Relaxed structures: LaScO3/SrTiO3 on NdScO3(001)

Each layer is strained to the substrate's lattice, and an alloy is one ordered cell. In a superlattice, the layers' middles were held while the interfaces relaxed.

A superlattice of the two layers (La11O72Sc11Sr13Ti13), relaxed in r2SCAN:
120
Lattice="5.683 0 0 0 5.683 0 0 0 47.3837" pbc="T T T"
Ti 2.775 2.797 0.036
Sc 0.021 5.627 0.057
O 4.085 1.316 0.415
O 4.366 4.064 0.419
La 5.629 2.641 2.024
O 2.366 2.943 2.02
La 2.869 5.483 2.016
O 0.499 0.135 2.075
O 3.991 1.146 3.66
O 4.527 3.986 3.658
Sc 5.668 0.002 4.087
Sc 2.852 2.84 4.08
O 1.154 1.692 4.488
O 1.687 4.529 4.472
La 2.781 0.221 6.114
O 3.387 2.677 6.114
La 0.058 3.062 6.117
O 5.134 5.517 6.121
O 1.168 1.679 7.732
O 1.674 4.52 7.732
Sc 0 0 8.157
Sc 2.841 2.841 8.157
O 4.009 1.163 8.582
O 4.515 4.004 8.582
O 0.548 0.162 10.196
La 5.625 2.619 10.196
O 2.294 3.004 10.196
La 2.899 5.461 10.196
O 4.009 1.163 11.81
O 4.515 4.004 11.81
Sc 0 0 12.235
Sc 2.841 2.841 12.235
O 1.168 1.679 12.66
O 1.674 4.52 12.66
La 2.784 0.222 14.275
O 3.389 2.679 14.275
La 0.058 3.064 14.275
O 5.135 5.521 14.275
O 1.167 1.68 15.883
O 1.669 4.521 15.886
Sc 5.678 0.006 16.315
Sc 2.84 2.843 16.316
O 4.005 1.165 16.746
O 4.51 4.012 16.757
O 2.303 2.995 18.347
O 0.535 0.17 18.352
La 5.617 2.63 18.382
La 2.892 5.466 18.373
O 3.992 1.162 19.994
O 4.511 3.994 20.057
Sc 0.019 0.006 20.378
Sc 2.797 2.835 20.38
O 1.631 4.493 20.738
O 1.091 1.736 20.76
Sr 2.801 0.18 22.405
La 0.029 3.067 22.374
O 3.258 2.762 22.47
O 5.325 5.563 22.479
O 1.285 1.493 24.114
O 1.505 4.277 24.12
Ti 5.627 0.176 24.335
Ti 2.881 3.004 24.333
O 4.22 1.345 24.563
O 4.301 4.182 24.557
Sr 2.79 0.055 26.307
O 2.629 2.811 26.261
Sr 5.666 2.899 26.297
O 0.261 5.652 26.262
O 4.339 1.427 28.048
O 4.276 4.314 28.052
Ti 5.556 0.016 28.165
Ti 2.701 2.85 28.196
O 1.49 1.413 28.324
O 1.44 4.213 28.324
O 5.543 0 30.105
O 3.042 2.84 30.109
Sr 5.633 2.841 30.129
Sr 2.806 5.68 30.137
O 1.421 1.421 31.927
O 1.421 4.262 31.927
Ti 0 0 32.029
Ti 2.841 2.841 32.029
O 4.262 1.421 32.13
O 4.262 4.262 32.13
O 0.152 0 33.948
Sr 2.836 0 33.948
Sr 0.006 2.841 33.948
O 2.689 2.842 33.948
O 4.262 1.421 35.766
O 4.262 4.262 35.766
Ti 0 0 35.867
Ti 2.841 2.841 35.867
O 1.421 1.421 35.969
O 1.421 4.262 35.969
Sr 2.847 0 37.787
O 5.531 0 37.787
O 2.994 2.841 37.787
Sr 5.677 2.842 37.787
O 1.397 1.505 39.589
O 1.447 4.344 39.59
Ti 2.831 2.696 39.714
Ti 0.012 5.536 39.72
O 4.186 1.412 39.831
O 4.337 4.251 39.832
O 0.202 0.071 41.624
Sr 0.012 2.707 41.617
O 2.639 2.91 41.634
Sr 2.832 5.553 41.619
O 4.224 1.446 43.377
O 4.296 4.271 43.389
Ti 2.858 2.693 43.547
Ti 5.672 5.525 43.56
O 1.451 1.471 43.702
O 1.408 4.304 43.709
O 5.402 0.045 45.419
Sr 5.682 2.784 45.427
Sr 2.844 5.645 45.428
O 3.132 2.839 45.505
O 1.341 1.603 47.233
O 1.637 4.36 47.24
